Relaxed point defects in AgIn3P2Te2 (P-4m2)

Each is one defect in a periodic cell, named by the atoms that it adds and removes. Nearby atoms may have rearranged, and its site needn't be the most stable one. Unless it was free, the lattice is the bulk crystal's, which may come from another functional.

One interstitial Ag atom (Ag9In24P16Te16), relaxed in r2SCAN+rVV10 with the lattice free:
65
Lattice="-8.6205 -8.6202 0.0004 -8.6205 8.6203 0.0006 25.8623 -0.0002 -12.6951" pbc="T T T"
Ag 17.328 -4.386 -12.691
Te 10.786 -4.333 -10.992
Te 15.128 -4.328 -10.998
Te 6.505 0.015 -10.998
Te 15.059 0.016 -11
Te 19.402 0.02 -10.992
Te 15.063 4.292 -11
Te 10.781 -0.046 -10.833
Te 10.787 4.353 -10.832
In 10.782 -6.467 -9.19
In 6.471 -2.157 -9.243
In 15.091 -2.156 -9.243
In 6.474 2.154 -9.201
In 15.091 2.154 -9.202
In 10.782 -2.284 -9.119
In 10.782 2.153 -9.082
In 10.782 6.592 -9.118
P 8.619 -6.467 -7.773
P 8.598 -2.175 -7.778
P 12.965 -2.174 -7.776
P 4.345 -2.139 -7.776
P 4.325 2.154 -7.773
P 8.598 6.482 -7.777
P 8.601 2.153 -7.731
P 12.965 2.154 -7.732
In 0.011 -4.286 -6.347
In 4.311 -4.286 -6.347
In 8.601 -4.316 -6.347
In -0.019 0.002 -6.346
In 4.342 0.003 -6.346
In 8.632 -0.028 -6.347
In 4.341 4.304 -6.346
In 4.312 8.593 -6.346
P 2.161 -0.028 -4.961
P 2.161 4.336 -4.961
P -2.131 -4.283 -4.917
P 2.161 -4.302 -4.92
P -6.459 -0.011 -4.919
P -2.167 -0.03 -4.917
P 6.49 -0.031 -4.917
P -2.167 4.337 -4.917
In -2.02 -6.467 -3.576
In -2.277 2.154 -3.576
In 2.161 2.154 -3.612
In -6.459 -2.159 -3.49
In -2.149 -2.157 -3.451
In 2.162 -2.153 -3.491
In -6.459 2.153 -3.504
In -2.148 6.463 -3.45
Te -4.259 -6.468 -1.863
Te -0.039 2.157 -1.862
Te -8.597 -2.189 -1.692
Te -4.32 -2.19 -1.693
Te 0.023 -2.12 -1.694
Te -8.592 2.156 -1.703
Te -4.326 2.153 -1.703
Te -4.32 6.497 -1.693
Ag -12.9 -4.293 0
Ag -8.636 -0.018 0.001
Ag -4.284 -0.02 0.001
Ag -17.159 0.081 0.001
Ag -13.003 0.076 0.002
Ag -15.079 2.155 0
Ag -12.997 4.231 0
Ag -8.63 4.331 0
